Relaxed structures from a DFT study of Zn on Cu's site in Cu (Fm-3m)

They can include metastable forms and reference structures, such as a clean host or a free molecule. Learned potentials proposed many of the starting structures, and made any amorphous part.

A periodic cell (Cu215Zn), relaxed in r2SCAN:
216
Lattice="0 10.7276 10.7276 10.7276 0 10.7276 10.7276 10.7276 0" pbc="T T T"
Zn 0 0 0
Cu 1.799 1.799 0
Cu 3.58 3.58 0
Cu 5.364 5.364 0
Cu 7.148 7.148 0
Cu 8.928 8.928 0
Cu 1.799 0 1.799
Cu 0 1.799 1.799
Cu 3.579 1.791 1.791
Cu 1.791 3.579 1.791
Cu 5.365 3.577 1.789
Cu 3.577 5.365 1.789
Cu 7.151 5.363 1.789
Cu 8.937 7.149 1.791
Cu 5.363 7.151 1.789
Cu 7.149 8.937 1.791
Cu 10.728 8.928 1.799
Cu 8.928 10.728 1.799
Cu 3.58 0 3.58
Cu 1.791 1.791 3.579
Cu 5.365 1.789 3.577
Cu 0 3.58 3.58
Cu 3.578 3.578 3.578
Cu 7.152 3.576 3.576
Cu 1.789 5.365 3.577
Cu 5.364 5.364 3.577
Cu 8.939 5.363 3.577
Cu 7.15 7.15 3.578
Cu 10.728 7.148 3.58
Cu 3.576 7.152 3.576
Cu 5.363 8.939 3.577
Cu 8.937 8.937 3.579
Cu 7.148 10.728 3.58
Cu 10.728 10.728 3.579
Cu 5.364 0 5.364
Cu 3.577 1.789 5.365
Cu 7.151 1.789 5.363
Cu 1.789 3.577 5.365
Cu 5.364 3.577 5.364
Cu 8.939 3.577 5.363
Cu 0 5.364 5.364
Cu 3.577 5.364 5.364
Cu 7.151 5.364 5.364
Cu 10.728 5.364 5.364
Cu 1.789 7.151 5.363
Cu 5.364 7.151 5.364
Cu 8.939 7.151 5.365
Cu 12.516 7.151 5.365
Cu 3.577 8.939 5.363
Cu 7.151 8.939 5.365
Cu 10.728 8.939 5.364
Cu 14.304 8.939 5.365
Cu 5.364 10.728 5.364
Cu 8.939 10.728 5.364
Cu 12.516 10.728 5.364
Cu 7.151 12.516 5.365
Cu 10.728 12.516 5.364
Cu 8.939 14.304 5.365
Cu 7.148 0 7.148
Cu 8.937 1.791 7.149
Cu 7.15 3.578 7.15
Cu 10.728 3.58 7.148
Cu 0 7.148 7.148
Cu 3.578 7.15 7.15
Cu 1.791 8.937 7.149
Cu 3.58 10.728 7.148
Cu 5.363 1.789 7.151
Cu 3.576 3.576 7.152
Cu 1.789 5.363 7.151
Cu 5.364 5.364 7.151
Cu 8.939 5.365 7.151
Cu 12.516 5.365 7.151
Cu 7.152 7.152 7.152
Cu 10.728 7.152 7.152
Cu 14.304 7.152 7.152
Cu 5.365 8.939 7.151
Cu 8.94 8.94 7.152
Cu 12.516 8.94 7.152
Cu 16.09 8.939 7.151
Cu 7.152 10.728 7.152
Cu 10.728 10.728 7.151
Cu 14.303 10.728 7.152
Cu 5.365 12.516 7.151
Cu 8.94 12.516 7.152
Cu 12.516 12.516 7.152
Cu 7.152 14.304 7.152
Cu 10.728 14.303 7.152
Cu 8.939 16.09 7.151
Cu 8.928 0 8.928
Cu 7.149 1.791 8.937
Cu 10.728 1.799 8.928
Cu 5.363 3.577 8.939
Cu 8.937 3.579 8.937
Cu 3.577 5.363 8.939
Cu 7.151 5.365 8.939
Cu 10.728 5.364 8.939
Cu 14.304 5.365 8.939
Cu 1.791 7.149 8.937
Cu 5.365 7.151 8.939
Cu 8.94 7.152 8.94
Cu 12.516 7.152 8.94
Cu 16.09 7.151 8.939
Cu 0 8.928 8.928
Cu 3.579 8.937 8.937
Cu 7.152 8.94 8.94
Cu 10.728 8.94 8.94
Cu 14.303 8.94 8.94
Cu 1.799 10.728 8.928
Cu 5.364 10.728 8.939
Cu 8.94 10.728 8.94
Cu 12.515 10.728 8.94
Cu 16.091 10.728 8.939
Cu 7.152 12.516 8.94
Cu 10.728 12.515 8.94
Cu 14.303 12.516 8.94
Cu 5.365 14.304 8.939
Cu 8.94 14.303 8.94
Cu 12.516 14.303 8.94
Cu 7.151 16.09 8.939
Cu 10.728 16.091 8.939
Cu 8.928 1.799 10.728
Cu 7.148 3.58 10.728
Cu 10.728 3.579 10.728
Cu 5.364 5.364 10.728
Cu 8.939 5.364 10.728
Cu 12.516 5.364 10.728
Cu 3.58 7.148 10.728
Cu 7.152 7.152 10.728
Cu 10.728 7.151 10.728
Cu 14.303 7.152 10.728
Cu 1.799 8.928 10.728
Cu 5.364 8.939 10.728
Cu 8.94 8.94 10.728
Cu 12.515 8.94 10.728
Cu 16.091 8.939 10.728
Cu 3.579 10.728 10.728
Cu 7.151 10.728 10.728
Cu 10.728 10.728 10.728
Cu 14.304 10.728 10.728
Cu 17.876 10.728 10.728
Cu 5.364 12.516 10.728
Cu 8.94 12.515 10.728
Cu 12.515 12.515 10.728
Cu 16.091 12.516 10.728
Cu 7.152 14.303 10.728
Cu 10.728 14.304 10.728
Cu 14.303 14.303 10.728
Cu 8.939 16.091 10.728
Cu 12.516 16.091 10.728
Cu 10.728 17.876 10.728
Cu 7.151 5.365 12.516
Cu 10.728 5.364 12.516
Cu 5.365 7.151 12.516
Cu 8.94 7.152 12.516
Cu 12.516 7.152 12.516
Cu 7.152 8.94 12.516
Cu 10.728 8.94 12.515
Cu 14.303 8.94 12.516
Cu 5.364 10.728 12.516
Cu 8.94 10.728 12.515
Cu 12.515 10.728 12.515
Cu 16.091 10.728 12.516
Cu 7.152 12.516 12.516
Cu 10.728 12.515 12.515
Cu 14.303 12.516 12.516
Cu 17.876 12.518 12.518
Cu 8.94 14.303 12.516
Cu 12.516 14.303 12.516
Cu 16.09 14.304 12.516
Cu 19.665 14.307 12.518
Cu 10.728 16.091 12.516
Cu 14.304 16.09 12.516
Cu 12.518 17.876 12.518
Cu 14.307 19.665 12.518
Cu 8.939 5.365 14.304
Cu 7.152 7.152 14.304
Cu 10.728 7.152 14.303
Cu 5.365 8.939 14.304
Cu 8.94 8.94 14.303
Cu 12.516 8.94 14.303
Cu 7.152 10.728 14.303
Cu 10.728 10.728 14.304
Cu 14.303 10.728 14.303
Cu 8.94 12.516 14.303
Cu 12.516 12.516 14.303
Cu 16.09 12.516 14.304
Cu 19.665 12.518 14.307
Cu 10.728 14.303 14.303
Cu 14.304 14.304 14.304
Cu 17.877 14.305 14.305
Cu 12.516 16.09 14.304
Cu 16.091 16.091 14.304
Cu 14.305 17.877 14.305
Cu 12.518 19.665 14.307
Cu 8.939 7.151 16.09
Cu 7.151 8.939 16.09
Cu 10.728 8.939 16.091
Cu 8.939 10.728 16.091
Cu 12.516 10.728 16.091
Cu 10.728 12.516 16.091
Cu 14.304 12.516 16.09
Cu 12.516 14.304 16.09
Cu 16.091 14.304 16.091
Cu 14.304 16.091 16.091
Cu 17.879 16.091 16.091
Cu 16.091 17.879 16.091
Cu 10.728 10.728 17.876
Cu 12.518 12.518 17.876
Cu 14.305 14.305 17.877
Cu 16.091 16.091 17.879
Cu 17.877 17.877 17.877
Cu 19.665 19.665 17.876
Cu 14.307 12.518 19.665
Cu 12.518 14.307 19.665
Cu 19.665 17.876 19.665
Cu 17.876 19.665 19.665
